Relaxed structures: Ama2 Sr2SnS4(100) on F-43m CdSe(110)

2 cells of Sr2SnS4(100) on 3 of CdSe(110), with [001] along [1-1-2]; the film is strained by +2.9% and +2.5% in the plane and −2.4% along its normal. The learned potential PET-MAD placed the film on the substrate, for up to three pairs of terminations. DFT then relaxed up to 6 Å on each side of the interface, with the rest of the substrate held and the rest of the film rigid, and the same atoms of each slab alone.

The interface (33 Cd, 32 S, 33 Se, 8 Sn and 16 Sr atoms), relaxed in r2SCAN+rVV10:
122
Lattice="4.3211 6.1109 0 -8.6421 6.1109 0 0 0 56" pbc="T T F"
Se -2.155 1.693 7.153
Se -6.476 7.804 7.153
Se -2.155 7.804 7.153
Cd 0.005 0.479 7.885
Cd -4.316 6.59 7.885
Cd 0.005 6.59 7.885
Cd -2.156 3.071 9.377
Cd 2.165 3.071 9.377
Cd -2.156 9.182 9.377
Se -4.318 4.598 9.547
Se 0.003 4.598 9.547
Se -4.318 10.708 9.547
Se -2.156 1.574 11.615
Se -6.477 7.685 11.615
Se -2.156 7.685 11.615
Cd 0.005 0.041 11.704
Cd -4.316 6.152 11.704
Cd 0.005 6.152 11.704
Cd -2.16 3.055 13.809
Cd 2.16 3.055 13.809
Se -4.321 4.583 13.809
Se 0 4.583 13.809
Cd -2.16 9.166 13.809
Se -4.321 10.694 13.809
Cd 0 0 15.97
Se -2.161 1.528 15.97
Cd -4.321 6.111 15.97
Cd 0 6.111 15.97
Se -6.482 7.639 15.97
Se -2.161 7.639 15.97
Cd -2.16 3.055 18.131
Cd 2.16 3.055 18.131
Se -4.321 4.583 18.131
Se 0 4.583 18.131
Cd -2.16 9.166 18.131
Se -4.321 10.694 18.131
Cd 0 0 20.291
Se -2.16 1.528 20.291
Cd -4.321 6.111 20.291
Cd 0 6.111 20.291
Se -6.482 7.639 20.291
Se -2.161 7.639 20.291
Cd -2.16 3.055 22.451
Cd 2.16 3.055 22.451
Se -4.321 4.583 22.451
Se 0 4.583 22.451
Cd -2.16 9.166 22.451
Se -4.321 10.694 22.451
Cd -4.386 6.196 24.521
Se -2.103 7.514 24.47
Cd -0.011 0.008 24.605
Se -2.165 1.549 24.645
Cd 0.093 5.997 24.714
Se -6.524 7.707 24.667
Cd -2.106 9.145 26.469
Se -4.367 4.67 26.656
Cd -2.246 3.102 26.812
Se -4.29 10.67 26.77
Se 0.03 4.522 26.925
Cd -6.449 9.093 26.96
Cd -0.242 0.379 28.599
Cd -4.142 6.415 28.628
Se -1.946 7.72 28.659
Se -2.296 1.809 29.058
Cd 0.145 6.094 29.057
Se -6.474 7.558 29.134
Sr -2.252 10.348 30.019
S -3.581 4.701 30.522
S -5.12 10.911 30.541
S -0.053 5.747 31.702
Sn -2.427 6.028 32.173
S -0.424 2.315 32.304
S -2.876 8.373 32.313
Sr -5.93 8.632 32.268
Sr 0.942 8.477 32.386
S -6.316 5.756 32.453
Sn 4.259 6.081 32.454
S -2.894 4.818 34.194
S 3.322 4.856 34.277
Sr 0.037 4.228 34.611
Sr -2.26 10.096 34.726
S -0.487 7.588 35.178
S -7.042 7.655 35.227
S -1.602 3.002 37.131
S -5.066 4.825 37.13
S 1.415 4.825 37.13
Sr -2.551 6.288 37.135
Sr 3.931 6.288 37.135
Sn -6.14 8.752 37.129
Sn 0.341 8.752 37.129
S -3.762 9.113 37.131
S -7.018 7.62 39.05
S -0.536 7.619 39.05
Sr -0.053 4.088 39.57
Sr -2.213 10.199 39.57
S -3.042 4.804 40.088
S -5.203 10.915 40.088
S -0.568 2.259 42.006
S -6.326 5.719 42.008
S 0.156 5.719 42.008
Sn -2.267 6.011 42.008
Sn 4.215 6.01 42.008
S -2.728 8.37 42.006
Sr -5.789 8.576 42.002
Sr 0.693 8.576 42.002
S -3.043 4.801 43.925
S -5.204 10.911 43.925
Sr -0.081 4.086 44.451
Sr -2.135 10.261 44.511
S -6.935 7.649 44.92
S -0.617 7.684 44.865
Sr -2.917 6.503 46.446
Sr 4.091 6.233 46.721
S 1.471 4.929 46.821
S -1.783 2.765 46.867
Sn -6.176 8.822 46.893
Sn 0.12 8.578 46.987
S -3.844 9.262 46.956
S -5.089 4.685 47.162
S -0.864 7.063 48.585
S -7.273 7.818 48.765
Sr -0.274 4.172 48.857

The strained slab of Ama2 Sr2SnS4(100) alone (32 S, 8 Sn and 16 Sr atoms), relaxed in r2SCAN+rVV10:
56
Lattice="4.3211 6.1109 0 -8.6421 6.1109 0 0 0 32" pbc="T T F"
Sr -2.061 10.055 6.678
S -4.918 10.767 6.8
S -3.465 4.304 6.982
S 0.025 5.643 8.392
S -0.386 2.248 8.602
Sn -2.36 5.742 8.577
S -6.233 5.814 8.745
S -2.867 8.129 8.672
Sn -4.335 12.124 8.679
Sr -5.885 8.723 8.822
Sr 1.016 8.292 9.111
S 3.446 4.901 10.645
S -2.965 4.748 10.694
Sr -0.009 4.192 11.054
Sr -2.192 10.15 11.099
S -7.027 7.66 11.64
S -0.53 7.573 11.652
S -1.593 3.011 13.555
S -5.058 4.833 13.553
S 1.424 4.833 13.553
Sr -2.542 6.296 13.558
Sr 3.939 6.296 13.558
Sn -6.132 8.761 13.552
Sn 0.35 8.761 13.552
S -3.753 9.122 13.555
S -7.009 7.628 15.474
S -0.528 7.628 15.474
Sr -0.044 4.097 15.993
Sr -2.204 10.207 15.993
S -3.033 4.812 16.511
S -5.194 10.923 16.511
S -0.559 2.267 18.429
S -6.317 5.727 18.431
S 0.164 5.727 18.431
Sn -2.258 6.019 18.432
Sn 4.224 6.019 18.432
S -2.72 8.378 18.429
Sr -5.78 8.584 18.426
Sr 0.701 8.584 18.426
S -3.034 4.809 20.349
S -5.195 10.92 20.349
Sr -0.072 4.094 20.875
Sr -2.126 10.269 20.934
S -6.927 7.657 21.343
S -0.608 7.692 21.288
Sr -2.908 6.511 22.869
Sr 4.1 6.241 23.145
S 1.48 4.937 23.244
S -1.774 2.773 23.29
Sn -6.167 8.83 23.316
Sn 0.128 8.587 23.41
S -3.835 9.27 23.38
S -5.08 4.694 23.585
S -0.855 7.071 25.008
S -7.265 7.826 25.188
Sr -0.265 4.18 25.28
